Relaxed surfaces of LiSeScS3NaY (R-3m)

Miller indices refer to the conventional cell with roughly a = 3.9 Å, c = 77.2 Å. A slab's termination, or an adsorbate's site, needn't be the most stable one. Unless it was free, the lattice is the bulk crystal's, which may come from another functional.

A (0001) slab (4 Li, 4 Na, 12 S, 4 Sc, 4 Se and 4 Y atoms), relaxed in r2SCAN:
32
Lattice="3.8774 0 0 0 6.7158 0 0 0 41.051" pbc="T T F"
Li 0 0.04 8.315
Se 0 2.255 9.321
Se 1.939 5.587 9.269
Sc 1.939 1.145 10.855
Sc 0 4.452 10.852
S 1.939 3.376 12.229
S 0 6.697 12.223
Na 0 2.229 14.063
Na 1.939 5.605 14.057
S 1.939 1.12 15.873
S 0 4.476 15.874
Y 1.939 3.358 17.425
Y 0 6.715 17.426
S 0 2.238 18.979
S 1.939 5.597 18.979
Li 1.939 1.119 20.525
Li 0 4.477 20.525
S 0 0.001 22.071
S 1.939 3.358 22.071
Y 0 2.239 23.625
Y 1.939 5.596 23.626
S 1.939 1.119 25.177
S 0 4.478 25.177
Na 0 0.009 26.988
Na 1.939 3.35 26.994
S 0 2.258 28.828
S 1.939 5.579 28.822
Sc 1.939 1.094 30.195
Sc 0 4.502 30.199
Se 0 6.699 31.73
Se 1.939 3.368 31.782
Li 0 2.198 32.736

A (0001) slab (2 Li, 2 Na, 6 S, 2 Sc, 2 Se and 2 Y atoms), relaxed in r2SCAN with the first 10 atoms held:
16
Lattice="3.8774 0 0 -1.9387 3.3579 0 0 0 39.3962" pbc="T T F"
S 0 0 12.226
Na 0 2.239 14.06
S 1.939 1.119 15.874
Y 0 0 17.425
S 0 2.239 18.979
Li 1.939 1.119 20.525
S 0 0 22.072
Y 0 2.239 23.626
S 1.939 1.119 25.177
Na 0 0 26.991
Li 0 0 8.339
Se 0 2.239 9.187
Sc 1.939 1.119 10.911
S 0 2.239 28.768
Sc 1.939 1.119 30.18
Se 0 0 31.679

A (1 0 -1 16) slab (8 Li, 8 Na, 24 S, 8 Sc, 8 Se and 8 Y atoms), relaxed in r2SCAN:
64
Lattice="3.8774 0 0 0 31.3661 0 0 0 23.8581" pbc="T T F"
S 0 12.544 7.47
Se 0 4.673 7.675
Na 1.939 10.437 7.686
Y 1.939 14.35 7.745
S 0 16.302 7.69
S 0 20.189 7.728
S 0 23.946 7.826
Na 1.939 26.232 7.805
S 0 28.405 7.796
Se 0 0.586 7.899
S 0 8.234 7.944
Li 1.939 18.415 7.932
Y 1.939 22.005 7.939
Li 1.939 2.724 7.982
Sc 1.939 6.454 8.071
Sc 1.939 30.027 8.144
Li 0 4.526 10.374
Na 0 12.309 10.368
S 1.939 14.456 10.392
Y 0 16.393 10.405
Li 0 20.183 10.39
Sc 0 8.462 10.51
S 1.939 18.304 10.522
Sc 0 0.664 10.606
Se 1.939 2.551 10.626
Se 1.939 6.52 10.637
S 1.939 10.19 10.627
S 1.939 22.11 10.572
Y 0 24.049 10.575
Na 0 28.07 10.612
S 1.939 30.244 10.621
S 1.939 25.944 10.693
S 0 0.777 13.232
Se 0 4.447 13.221
Se 0 8.417 13.232
S 0 12.09 13.237
Na 1.939 14.263 13.246
S 0 16.39 13.166
Sc 1.939 2.505 13.348
Sc 1.939 10.304 13.252
Y 1.939 18.284 13.283
S 0 20.224 13.286
S 0 24.03 13.336
Li 1.939 6.441 13.484
Li 1.939 22.151 13.469
Y 1.939 25.94 13.453
S 0 27.877 13.466
Na 1.939 30.024 13.49
Sc 0 12.307 15.714
Sc 0 4.514 15.787
S 1.939 2.734 15.914
Li 0 8.243 15.876
Y 0 20.329 15.919
Li 0 23.919 15.926
Se 1.939 10.382 15.959
S 1.939 18.388 16.032
S 1.939 13.929 16.062
Na 0 16.102 16.054
S 1.939 22.145 16.13
Y 0 27.983 16.114
Na 0 0.53 16.172
Se 1.939 6.295 16.183
S 1.939 26.032 16.168
S 1.939 29.79 16.388
